Relaxed point defects in FeAsSe (P21/c)

Each is one defect in a periodic cell, named by the atoms that it adds and removes. Nearby atoms may have rearranged, and its site needn't be the most stable one. Unless it was free, the lattice is the bulk crystal's, which may come from another functional.

One interstitial As atom (As25Fe24Se24, charge +3, atomic moments summing to 2.1 μB), loosely relaxed in r2SCAN:
73
Lattice="1.2791 0 10.9375 8.2058 -5.8382 -5.47 8.2058 5.8382 -5.47" pbc="T T T"
Se 15.056 -0.804 -10.015
As 13.39 0.784 -8.919
Fe 13.264 0.019 -6.66
Se 15.453 0.755 -6.442
As 12.296 2.132 -6.199
As 10.181 -1.844 -5.235
As 10.031 3.701 -4.836
Se 6.867 -0.777 -4.546
Se 12.778 -0.748 -4.524
Fe 9.082 0.01 -4.342
Fe 14.95 -0.011 -4.329
Fe 6.096 -2.925 -4.001
Fe 11.966 -2.915 -3.978
Se 8.095 -3.912 -3.854
Fe 6.216 2.905 -3.908
Fe 12.101 2.92 -3.941
Se 8.398 2.169 -3.706
As 5.247 0.789 -3.447
As 11.16 0.814 -3.413
As 9.86 -2.62 -3.004
As 14.794 -0.79 -2.066
As 8.882 5.029 -2.071
As 8.85 -0.623 -1.987
Se 5.751 -2.155 -1.817
Se 5.717 3.696 -1.784
Se 11.621 3.68 -1.806
Se 11.819 -2.086 -1.563
Fe 7.894 2.932 -1.576
Fe 8.005 -2.905 -1.534
Fe 5.038 -0.001 -1.199
Fe 16.855 -0.012 -1.199
Fe 10.975 0.047 -1.132
Se 13.145 0.785 -0.984
Se 7.154 0.856 -0.929
As 4.048 2.101 -0.745
As 9.978 2.147 -0.684
As 10.102 -3.822 -0.58
As 7.702 -2.081 0.694
As 13.634 -2.095 0.709
As 7.706 3.717 0.673
Se 4.577 -0.783 0.921
Se 10.447 -0.729 0.963
Fe 0.818 -0.064 1.101
Fe 6.722 0.005 1.147
Fe 12.621 0.016 1.12
Fe 9.782 -2.914 1.54
Fe 9.791 2.931 1.564
Se 6.066 -3.684 1.732
Se 11.994 -3.694 1.717
Se 11.949 2.16 1.724
Se 6.034 2.172 1.762
As 8.825 -5.059 2.017
As 2.891 0.701 2.007
As 8.803 0.822 2.02
As 12.486 -0.737 3.337
As 6.561 -0.788 3.394
Se 9.29 -2.156 3.64
Se 9.323 3.688 3.676
Fe 11.469 -2.933 3.779
Fe 11.489 2.929 3.842
Fe 5.605 -2.912 3.879
Fe 5.708 2.919 3.966
Fe 2.778 -0.005 4.291
Fe 8.647 0.002 4.268
Se 10.8 0.818 4.427
Se 4.967 0.753 4.496
As 7.669 -3.75 4.682
As 7.748 2.102 4.787
As 5.336 -2.101 6.114
Se 2.267 -0.781 6.418
Fe 4.436 -0.005 6.595
As 4.245 -0.804 8.848
Se 2.605 0.754 9.912

One interstitial As atom (As25Fe24Se24, charge +5), relaxed in r2SCAN:
73
Lattice="1.2791 0 10.9375 8.2058 -5.8382 -5.47 8.2058 5.8382 -5.47" pbc="T T T"
Se 15.035 -0.758 -9.991
Se 15.141 0.978 -6.673
Fe 13.194 0.003 -6.633
As 12.221 2.144 -6.154
As 17.006 -0.009 -5.531
As 10.02 -2.095 -4.82
As 10.024 3.689 -4.838
Se 12.766 -0.755 -4.519
Se 6.855 -0.744 -4.505
Fe 15.012 0.028 -4.371
Fe 9.03 0.009 -4.349
Fe 6.197 -2.886 -3.894
Fe 12.096 -2.896 -3.888
Fe 6.19 2.93 -3.888
Fe 12.092 2.925 -3.889
Se 8.368 -3.641 -3.759
Se 8.345 2.129 -3.759
As 5.227 0.815 -3.404
As 11.114 0.805 -3.423
As 8.859 4.849 -2.345
As 8.859 -0.754 -2.094
As 14.767 -0.797 -2.082
Se 5.664 -2.099 -1.79
Se 11.644 -2.096 -1.808
Se 5.683 3.685 -1.782
Se 11.593 3.678 -1.768
Fe 7.836 -2.852 -1.644
Fe 7.866 2.896 -1.628
Fe 10.946 -0.005 -1.158
Fe 5.029 0.022 -1.145
Fe 16.824 0.006 -1.135
Se 7.199 0.759 -0.997
Se 13.112 0.775 -1.006
As 9.928 -3.546 -0.699
As 4.053 2.141 -0.685
As 9.955 2.111 -0.678
As 7.696 -2.089 0.657
As 13.595 -2.117 0.655
As 7.715 3.563 0.679
Se 4.535 -0.754 0.977
Se 10.45 -0.738 0.969
Fe 0.822 0.015 1.106
Fe 6.702 0.027 1.13
Fe 12.618 0.003 1.114
Fe 9.787 -2.875 1.599
Fe 9.808 2.88 1.617
Se 6.06 -3.657 1.748
Se 11.967 -3.661 1.75
Se 5.998 2.111 1.781
Se 11.977 2.129 1.754
As 14.671 0.823 1.981
As 2.882 0.82 2.052
As 8.791 0.777 2.066
As 8.827 -4.866 2.283
As 6.535 -0.786 3.395
As 12.419 -0.792 3.371
Se 9.3 -2.116 3.725
Se 9.274 3.661 3.732
Fe 5.556 -2.905 3.862
Fe 11.459 -2.91 3.858
Fe 5.55 2.916 3.859
Fe 11.448 2.908 3.862
Fe 2.635 -0.009 4.343
Fe 8.618 0.008 4.319
Se 4.883 0.775 4.491
Se 10.792 0.763 4.473
As 7.628 -3.676 4.803
As 7.626 2.114 4.79
As 5.421 -2.117 6.124
Fe 4.451 0.019 6.6
Se 2.473 -0.912 6.674
As 4.252 -0.801 8.924
Se 2.61 0.782 9.962

One interstitial As atom (As25Fe24Se24, charge -1), loosely relaxed in r2SCAN:
73
Lattice="1.2791 0 10.9375 8.2058 -5.8382 -5.47 8.2058 5.8382 -5.47" pbc="T T T"
Se 15.032 -0.772 -9.976
Fe 13.046 -0.007 -6.811
Se 15.128 0.854 -6.637
As 12.206 2.106 -6.187
As 10.043 -2.1 -4.823
As 10.016 3.709 -4.825
Se 12.842 -0.737 -4.588
Se 6.884 -0.751 -4.488
Fe 9.052 0.006 -4.348
Fe 15.092 -0.012 -4.214
Fe 6.201 -2.902 -3.9
Fe 12.11 -2.909 -3.936
Fe 6.203 2.915 -3.894
Fe 12.099 2.904 -3.918
Se 8.368 -3.659 -3.738
Se 8.36 2.142 -3.735
As 11.15 0.781 -3.462
As 5.274 0.808 -3.391
As 8.768 4.941 -2.24
As 8.86 -0.771 -2.09
As 14.791 -0.817 -2.041
Se 11.669 -2.059 -1.858
Se 5.686 -2.126 -1.781
Se 5.636 3.695 -1.818
Se 11.564 3.687 -1.811
Fe 7.848 -2.865 -1.632
Fe 7.834 2.912 -1.622
Fe 10.943 0.021 -1.193
Fe 5.062 0.002 -1.127
Fe 16.848 -0.012 -1.085
Se 7.203 0.769 -0.978
Se 13.11 0.785 -0.999
As 9.979 -3.562 -0.749
As 4.05 2.124 -0.699
As 9.933 2.122 -0.704
As 8.899 -5.544 0.077
As 7.708 -2.108 0.66
As 13.589 -2.13 0.652
As 7.731 3.642 0.677
Se 10.445 -0.748 0.937
Se 4.548 -0.77 0.961
Fe 0.799 0.004 1.105
Fe 6.716 0.004 1.146
Fe 12.584 -0.002 1.081
Fe 9.802 -2.865 1.613
Fe 9.791 2.866 1.595
Se 11.956 2.129 1.75
Se 6.07 -3.685 1.764
Se 11.98 -3.702 1.78
Se 6.036 2.135 1.769
As 2.876 0.823 2.005
As 14.643 0.819 1.978
As 8.783 0.783 2.061
As 8.76 -4.833 2.379
As 6.497 -0.763 3.418
As 12.351 -0.81 3.354
Se 9.289 -2.11 3.729
Se 9.281 3.664 3.714
Fe 5.551 -2.897 3.88
Fe 11.432 -2.915 3.867
Fe 5.571 2.928 3.869
Fe 11.446 2.91 3.875
Fe 2.588 -0.013 4.138
Fe 8.594 0.01 4.324
Se 4.811 0.742 4.523
Se 10.757 0.765 4.462
As 7.615 -3.685 4.819
As 7.609 2.112 4.795
As 5.435 -2.102 6.154
Se 2.486 -0.911 6.552
Fe 4.566 -0.001 6.76
As 4.275 -0.816 8.923
Se 2.612 0.765 9.976

One interstitial As atom (As25Fe24Se24, charge -3), relaxed in r2SCAN:
73
Lattice="1.2791 0 10.9375 8.2058 -5.8382 -5.47 8.2058 5.8382 -5.47" pbc="T T T"
Se 15.12 -0.753 -9.949
As 13.525 0.825 -8.843
As 11.225 -0.807 -7.47
Fe 13.295 0.013 -6.584
Se 15.435 0.775 -6.426
As 12.285 2.135 -6.149
As 10.037 -2.127 -4.824
As 10.057 3.73 -4.804
Se 6.861 -0.763 -4.503
Se 12.777 -0.774 -4.508
Fe 9.025 0.012 -4.381
Fe 14.944 -0.002 -4.302
Fe 6.233 -2.916 -3.887
Fe 12.108 -2.931 -3.916
Fe 6.229 2.937 -3.893
Fe 12.111 2.921 -3.907
Se 8.384 -3.704 -3.734
Se 8.388 2.168 -3.706
As 11.115 0.821 -3.468
As 8.885 -0.939 -2.281
As 8.883 5.055 -2.072
As 14.732 -0.764 -2.031
Se 11.616 -2.152 -1.808
Se 5.681 -2.123 -1.802
Se 5.708 3.72 -1.774
Se 11.644 3.727 -1.803
Fe 7.868 -2.934 -1.631
Fe 7.859 2.971 -1.603
Fe 10.903 -0.03 -1.368
Fe 4.854 0.003 -1.329
Fe 16.826 0.012 -1.139
Se 6.91 0.913 -1.049
Se 13.064 0.742 -0.909
As 9.958 -3.715 -0.692
As 4.016 2.112 -0.707
As 9.927 2.146 -0.676
As 8.848 0.006 0.01
As 7.766 -2.134 0.671
As 13.678 -2.099 0.704
As 7.732 3.727 0.686
Se 4.626 -0.731 0.905
Se 10.794 -0.91 1.035
Fe 0.866 0.002 1.133
Fe 12.84 0.009 1.328
Fe 6.783 0.042 1.364
Fe 9.835 -2.962 1.598
Fe 9.823 2.95 1.627
Se 6.047 -3.714 1.8
Se 11.985 -3.708 1.769
Se 12.009 2.135 1.797
Se 6.072 2.165 1.803
As 2.958 0.775 2.027
As 8.807 -5.043 2.066
As 8.798 0.962 2.282
As 6.575 -0.81 3.464
Se 9.306 -2.155 3.7
Se 9.308 3.717 3.731
Fe 5.578 -2.91 3.904
Fe 11.466 -2.923 3.887
Fe 5.581 2.943 3.913
Fe 11.46 2.929 3.881
Fe 2.745 0.015 4.298
Fe 8.666 0 4.375
Se 4.913 0.785 4.504
Se 10.831 0.776 4.498
As 7.634 -3.717 4.798
As 7.653 2.141 4.82
As 5.407 -2.122 6.145
Se 2.257 -0.761 6.422
Fe 4.398 0 6.581
As 6.468 0.821 7.466
As 4.169 -0.811 8.839
Se 2.572 0.768 9.944

One interstitial As atom (As25Fe24Se24, charge +2, atomic moments summing to 3.1 μB), loosely relaxed in r2SCAN:
73
Lattice="1.2791 0 10.9375 8.2058 -5.8382 -5.47 8.2058 5.8382 -5.47" pbc="T T T"
Se 15.087 -0.734 -9.952
As 13.481 0.824 -8.845
As 11.204 -0.795 -7.467
Fe 13.26 0.021 -6.59
Se 15.42 0.776 -6.434
As 12.272 2.142 -6.14
As 10.029 -2.119 -4.809
As 10.039 3.757 -4.797
Se 6.85 -0.754 -4.494
Se 12.765 -0.75 -4.48
Fe 9.038 0.022 -4.351
Fe 14.929 0.027 -4.31
Fe 6.207 -2.901 -3.877
Fe 12.106 -2.908 -3.884
Fe 12.108 2.948 -3.892
Fe 6.213 2.96 -3.88
Se 8.367 -3.684 -3.727
Se 8.386 2.201 -3.736
As 11.099 0.839 -3.436
As 8.803 -0.906 -2.247
As 8.865 5.089 -2.077
As 14.741 -0.765 -2.048
Se 5.671 -2.143 -1.781
Se 11.591 -2.144 -1.776
Se 5.696 3.731 -1.765
Se 11.673 3.775 -1.813
Fe 7.853 -2.926 -1.612
Fe 7.861 2.987 -1.626
Fe 4.933 0.019 -1.236
Fe 10.851 0.028 -1.216
Se 6.995 0.886 -1.22
Fe 16.828 0.025 -1.133
Se 13.09 0.779 -0.951
As 9.949 -3.709 -0.679
As 4.03 2.147 -0.679
As 9.967 2.307 -0.708
As 8.906 0.179 0.102
As 7.737 -2.216 0.684
As 13.649 -2.108 0.683
As 7.71 3.756 0.666
Se 4.591 -0.732 0.943
Fe 0.844 0.025 1.141
Se 10.699 -0.93 1.167
Fe 6.849 0.018 1.2
Fe 12.728 0.016 1.23
Fe 9.809 -2.966 1.622
Fe 9.801 2.989 1.626
Se 6.036 -3.692 1.788
Se 11.981 -3.702 1.773
Se 6.074 2.188 1.763
Se 11.98 2.174 1.783
As 2.93 0.812 2.046
As 8.798 -5.047 2.081
As 8.766 1.043 2.374
As 6.582 -0.799 3.435
Se 9.294 -2.161 3.74
Se 9.313 3.746 3.752
Fe 5.579 -2.898 3.884
Fe 11.466 -2.918 3.888
Fe 5.565 2.946 3.886
Fe 11.465 2.939 3.888
Fe 2.745 0.023 4.304
Fe 8.638 0.013 4.376
Se 4.913 0.79 4.483
Se 10.828 0.784 4.512
As 7.636 -3.708 4.807
As 7.631 2.177 4.833
As 5.401 -2.112 6.141
Se 2.253 -0.726 6.434
Fe 4.417 0.011 6.594
As 6.471 0.835 7.467
As 4.182 -0.786 8.849
Se 2.584 0.784 9.961

One interstitial As atom (As25Fe24Se24, charge +4, atomic moments summing to 1.1 μB), relaxed in r2SCAN:
73
Lattice="1.2791 0 10.9375 8.2058 -5.8382 -5.47 8.2058 5.8382 -5.47" pbc="T T T"
Se 15.043 -0.752 -10.001
Fe 13.144 0.014 -6.695
Se 15.164 0.929 -6.708
As 12.222 2.14 -6.167
As 10.011 -2.084 -4.805
As 10.031 3.697 -4.822
Se 6.877 -0.75 -4.512
Se 12.779 -0.756 -4.534
Fe 9.045 0.012 -4.334
Fe 15.033 -0.006 -4.289
Fe 6.206 -2.892 -3.911
Fe 12.094 -2.907 -3.919
Fe 6.191 2.932 -3.913
Fe 12.1 2.918 -3.901
Se 8.376 -3.64 -3.76
Se 8.361 2.137 -3.743
As 5.282 0.828 -3.434
As 11.132 0.811 -3.45
As 8.807 4.859 -2.338
As 8.829 -0.764 -2.088
As 14.731 -0.819 -2.032
Se 5.666 -2.115 -1.807
Se 11.634 -2.091 -1.825
Se 5.669 3.69 -1.795
Se 11.577 3.69 -1.788
Fe 7.837 -2.848 -1.652
Fe 7.859 2.905 -1.603
Fe 5.001 0.02 -1.201
Fe 10.912 0.012 -1.204
Fe 16.795 0.004 -1.161
Se 7.195 0.758 -0.981
Se 13.092 0.783 -0.996
As 9.929 -3.55 -0.736
As 4.06 2.136 -0.704
As 9.955 2.13 -0.681
As 8.807 5.815 -0.039
As 7.694 -2.11 0.654
As 13.588 -2.111 0.674
As 7.713 3.562 0.712
Se 4.552 -0.759 0.967
Se 10.451 -0.738 0.952
Fe 0.843 0.019 1.12
Fe 6.735 0.01 1.179
Fe 12.64 0.004 1.164
Fe 9.793 -2.886 1.571
Fe 9.812 2.875 1.622
Se 6.07 -3.667 1.765
Se 11.984 -3.664 1.767
Se 6.003 2.103 1.803
Se 11.979 2.138 1.773
As 2.903 0.836 2.006
As 14.7 0.841 1.968
As 8.822 0.787 2.058
As 8.879 -4.859 2.278
As 6.513 -0.789 3.424
As 12.376 -0.8 3.401
Se 9.285 -2.119 3.707
Se 9.267 3.661 3.726
Fe 5.546 -2.893 3.873
Fe 11.459 -2.908 3.885
Fe 5.548 2.928 3.892
Fe 11.44 2.913 3.88
Fe 2.607 0.026 4.269
Fe 8.602 0.009 4.303
Se 4.865 0.778 4.508
Se 10.773 0.77 4.482
As 7.617 -3.678 4.786
As 7.632 2.107 4.775
As 5.425 -2.117 6.139
Se 2.481 -0.886 6.69
Fe 4.513 0.012 6.671
As 4.219 -0.824 8.943
Se 2.6 0.778 9.967

One interstitial As atom (As25Fe24Se24, charge -2, atomic moments summing to 1 μB), relaxed in r2SCAN:
73
Lattice="1.2791 0 10.9375 8.2058 -5.8382 -5.47 8.2058 5.8382 -5.47" pbc="T T T"
Se 15.118 -0.752 -9.948
As 13.522 0.823 -8.844
As 11.224 -0.809 -7.468
Fe 13.289 0.013 -6.581
Se 15.431 0.771 -6.427
As 12.283 2.135 -6.148
As 10.04 -2.131 -4.823
As 10.059 3.735 -4.806
Se 6.857 -0.761 -4.51
Se 12.774 -0.769 -4.497
Fe 9.028 0.011 -4.373
Fe 14.943 0 -4.299
Fe 6.234 -2.915 -3.888
Fe 12.114 -2.929 -3.907
Fe 6.226 2.939 -3.892
Fe 12.113 2.925 -3.904
Se 8.384 -3.706 -3.734
Se 8.389 2.176 -3.716
As 11.103 0.828 -3.458
As 8.859 -0.952 -2.289
As 8.881 5.06 -2.074
As 14.729 -0.765 -2.032
Se 11.601 -2.155 -1.796
Se 5.678 -2.128 -1.803
Se 5.707 3.721 -1.771
Se 11.648 3.731 -1.805
Fe 7.863 -2.943 -1.63
Fe 7.863 2.979 -1.611
Fe 4.864 0.003 -1.325
Fe 10.84 -0.015 -1.326
Fe 16.823 0.01 -1.138
Se 6.93 0.912 -1.092
Se 13.052 0.743 -0.913
As 9.957 -3.722 -0.688
As 4.02 2.112 -0.705
As 9.93 2.187 -0.679
As 8.848 0.002 0.008
As 7.763 -2.174 0.674
As 13.674 -2.1 0.701
As 7.733 3.735 0.682
Se 4.638 -0.731 0.909
Se 10.775 -0.909 1.077
Fe 0.868 0.003 1.134
Fe 6.845 0.028 1.324
Fe 12.832 0.01 1.324
Fe 9.832 -2.969 1.606
Fe 9.826 2.958 1.625
Se 6.042 -3.719 1.802
Se 11.987 -3.711 1.767
Se 12.013 2.139 1.799
Se 6.088 2.168 1.791
As 2.962 0.778 2.028
As 8.809 -5.047 2.069
As 8.825 0.973 2.285
As 6.586 -0.815 3.454
Se 9.304 -2.162 3.708
Se 9.308 3.72 3.73
Fe 5.576 -2.913 3.901
Fe 11.468 -2.926 3.887
Fe 5.575 2.942 3.904
Fe 11.458 2.929 3.883
Fe 2.747 0.013 4.296
Fe 8.663 0.002 4.366
Se 4.916 0.781 4.493
Se 10.835 0.775 4.504
As 7.633 -3.721 4.8
As 7.65 2.145 4.818
As 5.408 -2.123 6.145
Se 2.261 -0.757 6.424
Fe 4.404 -0.001 6.578
As 6.469 0.822 7.464
As 4.172 -0.809 8.84
Se 2.573 0.766 9.944

One interstitial Se atom (As24Fe24Se25, charge +2, atomic moments summing to 2.1 μB), loosely relaxed in r2SCAN:
73
Lattice="1.2791 0 10.9375 8.2058 -5.8382 -5.47 8.2058 5.8382 -5.47" pbc="T T T"
Se 15.1 -0.758 -9.963
As 13.512 0.82 -8.862
As 11.19 -0.814 -7.461
Fe 13.258 0.012 -6.625
Se 15.431 0.757 -6.43
As 12.281 2.13 -6.152
As 10.042 -2.142 -4.813
As 10.037 3.736 -4.793
Se 6.864 -0.767 -4.505
Se 12.78 -0.768 -4.496
Fe 9.052 0.013 -4.358
Fe 14.95 -0.011 -4.303
Fe 6.224 -2.918 -3.887
Fe 12.114 -2.919 -3.893
Fe 6.231 2.942 -3.898
Fe 12.104 2.922 -3.896
Se 8.376 -3.715 -3.733
Se 8.396 2.183 -3.731
As 5.24 0.839 -3.486
As 11.127 0.837 -3.472
As 8.861 -1.003 -2.33
As 8.868 5.074 -2.082
As 14.765 -0.791 -2.049
Se 5.686 -2.156 -1.788
Se 11.608 -2.156 -1.779
Se 5.695 3.722 -1.787
Se 11.651 3.75 -1.798
Fe 7.858 -2.953 -1.624
Fe 7.859 2.983 -1.63
Fe 10.909 0.044 -1.264
Fe 4.926 0.005 -1.236
Se 6.943 0.937 -1.191
Fe 16.844 0.003 -1.14
Se 13.128 0.773 -0.952
As 9.959 -3.711 -0.669
As 4.03 2.137 -0.683
As 9.982 2.257 -0.719
Se 8.848 -0.032 -0.052
As 7.707 -2.241 0.716
As 13.658 -2.119 0.683
As 7.73 3.728 0.673
Se 4.567 -0.755 0.948
Fe 0.849 0.007 1.13
Se 10.724 -0.894 1.216
Fe 12.76 0.01 1.233
Fe 6.784 -0.004 1.255
Fe 9.833 -2.968 1.63
Fe 9.831 2.948 1.613
Se 6.037 -3.736 1.799
Se 11.996 -3.703 1.787
Se 6.086 2.176 1.781
Se 12.008 2.166 1.787
As 2.926 0.805 2.041
As 8.819 -5.059 2.077
As 8.847 0.976 2.291
As 6.565 -0.816 3.464
Se 9.293 -2.171 3.73
Se 9.314 3.719 3.725
Fe 5.583 -2.905 3.894
Fe 11.463 -2.925 3.894
Fe 5.576 2.934 3.894
Fe 11.469 2.927 3.885
Fe 2.735 0.027 4.295
Fe 8.641 0.002 4.355
Se 4.91 0.781 4.498
Se 10.828 0.779 4.501
As 7.652 -3.725 4.791
As 7.654 2.151 4.8
As 5.417 -2.123 6.155
Se 2.26 -0.746 6.428
Fe 4.448 -0.002 6.646
As 4.171 -0.814 8.871
Se 2.588 0.774 9.955

One interstitial Se atom (As24Fe24Se25, charge +4, atomic moments summing to 2.1 μB), loosely relaxed in r2SCAN:
73
Lattice="1.2791 0 10.9375 8.2058 -5.8382 -5.47 8.2058 5.8382 -5.47" pbc="T T T"
Se 15.093 -0.75 -9.955
As 13.493 0.803 -8.871
Fe 13.261 0.003 -6.633
Se 15.435 0.762 -6.448
As 12.297 2.107 -6.179
As 9.977 -2.11 -4.809
As 10.026 3.737 -4.79
Se 12.766 -0.769 -4.523
Se 6.87 -0.794 -4.444
Fe 9.04 -0.004 -4.344
Fe 14.94 -0.01 -4.327
Fe 12.053 -2.925 -3.956
Fe 12.117 2.922 -3.953
Fe 6.208 -2.936 -3.881
Fe 6.232 2.944 -3.846
Se 8.38 -3.692 -3.719
Se 8.395 2.169 -3.74
As 5.267 0.827 -3.46
As 11.128 0.803 -3.533
As 8.81 -0.836 -2.148
As 14.764 -0.788 -2.057
As 8.871 5.075 -2.081
Se 11.715 3.798 -1.859
Se 5.698 -2.173 -1.777
Se 11.61 -2.178 -1.829
Se 5.707 3.703 -1.761
Fe 7.884 -2.926 -1.591
Fe 7.889 2.952 -1.635
Fe 10.905 0.019 -1.275
Fe 4.968 -0.002 -1.229
Fe 16.844 0.001 -1.16
Se 7.089 0.797 -1.171
Se 13.139 0.757 -0.972
As 10.064 2.295 -0.979
As 9.965 -3.75 -0.722
As 4.058 2.107 -0.721
Se 9.088 0.51 0.637
As 7.646 3.77 0.611
As 7.733 -2.209 0.677
As 13.664 -2.149 0.704
Se 10.798 -1.099 0.925
Se 4.592 -0.753 0.921
Fe 0.851 0.001 1.142
Fe 6.831 -0.01 1.145
Fe 12.72 -0.032 1.212
Fe 9.724 2.855 1.451
Fe 9.817 -2.988 1.575
Se 6.006 2.186 1.687
Se 6.076 -3.702 1.765
Se 12.001 -3.746 1.794
Se 11.983 2.127 1.767
As 8.803 -5.074 2.05
As 2.917 0.797 2.016
As 8.287 1.208 2.685
As 6.582 -0.837 3.454
As 12.465 -0.823 3.459
Se 9.313 -2.156 3.708
Se 9.34 3.727 3.733
Fe 5.621 -2.928 3.907
Fe 11.48 -2.934 3.89
Fe 5.597 2.925 3.918
Fe 11.488 2.905 3.902
Fe 2.75 0.02 4.268
Fe 8.646 -0.03 4.449
Se 10.809 0.746 4.486
Se 4.929 0.768 4.496
As 7.692 -3.725 4.79
As 7.631 2.208 4.944
As 5.416 -2.161 6.162
Se 2.256 -0.759 6.384
Fe 4.46 -0.041 6.658
As 4.172 -0.839 8.886
Se 2.599 0.765 9.964

One interstitial Se atom (As24Fe24Se25, charge -2), relaxed in r2SCAN:
73
Lattice="1.2791 0 10.9375 8.2058 -5.8382 -5.47 8.2058 5.8382 -5.47" pbc="T T T"
Se 15.118 -0.754 -9.949
As 13.522 0.821 -8.843
As 11.229 -0.807 -7.47
Fe 13.297 0.01 -6.584
Se 15.437 0.772 -6.426
As 12.284 2.133 -6.151
As 10.041 -2.131 -4.823
As 10.056 3.734 -4.807
Se 6.857 -0.762 -4.503
Se 12.778 -0.775 -4.507
Fe 9.028 0.012 -4.382
Fe 14.943 -0.009 -4.306
Fe 6.232 -2.914 -3.883
Fe 12.114 -2.93 -3.908
Fe 6.225 2.936 -3.892
Fe 12.111 2.926 -3.911
Se 8.381 -3.701 -3.731
Se 8.387 2.175 -3.719
As 11.116 0.824 -3.476
As 8.877 -0.941 -2.305
As 8.884 5.063 -2.072
As 14.736 -0.768 -2.034
Se 5.677 -2.127 -1.801
Se 11.611 -2.146 -1.801
Se 5.714 3.718 -1.772
Se 11.648 3.738 -1.807
Fe 7.867 -2.932 -1.621
Fe 7.873 2.974 -1.61
Fe 10.901 -0.007 -1.365
Fe 4.86 0 -1.316
Fe 16.827 0.007 -1.138
Se 6.921 0.909 -1.092
Se 13.069 0.744 -0.916
As 9.957 -3.708 -0.685
As 4.02 2.111 -0.702
As 9.985 2.201 -0.72
Se 8.862 0.003 -0.002
As 7.709 -2.182 0.714
As 13.673 -2.099 0.697
As 7.733 3.72 0.68
Se 4.621 -0.731 0.911
Se 10.781 -0.905 1.095
Fe 0.864 0.007 1.135
Fe 12.834 0.013 1.311
Fe 6.788 0.021 1.361
Fe 9.821 -2.963 1.606
Fe 9.822 2.945 1.617
Se 6.044 -3.723 1.801
Se 11.979 -3.708 1.769
Se 12.014 2.139 1.797
Se 6.077 2.159 1.797
As 2.955 0.781 2.03
As 8.807 -5.05 2.069
As 8.801 0.957 2.298
As 6.573 -0.811 3.47
Se 9.304 -2.163 3.715
Se 9.31 3.715 3.727
Fe 5.578 -2.913 3.906
Fe 11.466 -2.925 3.888
Fe 5.576 2.943 3.905
Fe 11.459 2.927 3.879
Fe 2.748 0.022 4.302
Fe 8.663 0.001 4.375
Se 4.913 0.789 4.504
Se 10.833 0.775 4.496
As 7.635 -3.721 4.803
As 7.65 2.145 4.818
As 5.407 -2.121 6.147
Se 2.254 -0.76 6.422
Fe 4.394 0.002 6.581
As 6.464 0.82 7.468
As 4.171 -0.808 8.84
Se 2.574 0.766 9.946

One interstitial Se atom (As24Fe24Se25, charge -4), relaxed in r2SCAN:
73
Lattice="1.2791 0 10.9375 8.2058 -5.8382 -5.47 8.2058 5.8382 -5.47" pbc="T T T"
Se 15.092 -0.753 -9.97
As 13.483 0.827 -8.838
Fe 10.306 2.957 -6.836
Fe 13.262 0.015 -6.586
Se 15.398 0.777 -6.435
As 12.327 2.12 -6.102
As 10.004 -2.092 -4.803
As 10.031 3.754 -4.732
Se 6.906 -0.753 -4.479
Se 12.768 -0.759 -4.504
Fe 9.041 0.011 -4.317
Fe 14.927 0.01 -4.311
Fe 12.083 -2.921 -3.975
Fe 6.236 -2.898 -3.868
Fe 6.251 2.927 -3.864
Fe 12.144 2.933 -3.875
Se 8.372 -3.672 -3.711
Se 8.377 2.159 -3.707
As 11.122 0.84 -3.458
As 5.292 0.807 -3.375
As 8.799 -0.789 -2.057
As 8.797 5.059 -2.09
As 2.997 -0.802 -1.958
As 14.748 -0.765 -2.043
Se 11.575 -2.17 -1.923
Se 5.68 3.708 -1.771
Se 11.648 3.783 -1.837
Se 5.737 -2.139 -1.74
Fe 7.876 -2.915 -1.585
Fe 7.808 2.956 -1.632
Fe 10.817 0.03 -1.323
Fe 16.836 0.01 -1.153
Fe 5.069 0.013 -1.126
Se 7.193 0.79 -0.96
Se 13.074 0.765 -0.907
As 9.908 2.325 -0.904
As 9.889 -3.811 -0.771
As 4.061 2.111 -0.697
Se 11.049 -1.546 0.57
As 7.667 3.756 0.636
As 13.726 -2.153 0.706
As 7.752 -2.097 0.69
Se 10.418 0.656 0.948
Se 4.556 -0.764 0.955
Fe 0.814 0.017 1.145
Fe 6.68 0.015 1.168
Fe 12.767 0.003 1.347
Fe 9.671 2.983 1.409
Fe 9.767 -3.048 1.556
Se 5.998 2.193 1.742
Se 6.087 -3.667 1.799
Se 12.024 -3.812 1.89
Se 12.127 2.366 1.936
As 8.808 -5.108 2.048
As 2.902 0.822 1.986
As 8.483 0.924 2.232
As 6.502 -0.762 3.458
As 12.446 -0.782 3.479
Se 9.31 -2.134 3.645
Se 9.385 3.7 3.652
Fe 5.58 -2.886 3.926
Fe 11.464 -2.913 3.924
Fe 5.576 2.953 3.905
Fe 2.632 0.023 4.131
Fe 8.608 0.032 4.345
Se 10.815 0.816 4.536
Se 4.84 0.778 4.574
As 7.654 -3.703 4.793
As 7.664 2.177 4.811
As 5.486 -2.058 6.178
Se 2.319 -0.74 6.351
Fe 4.553 -0.016 6.811
Se 2.584 0.778 9.993
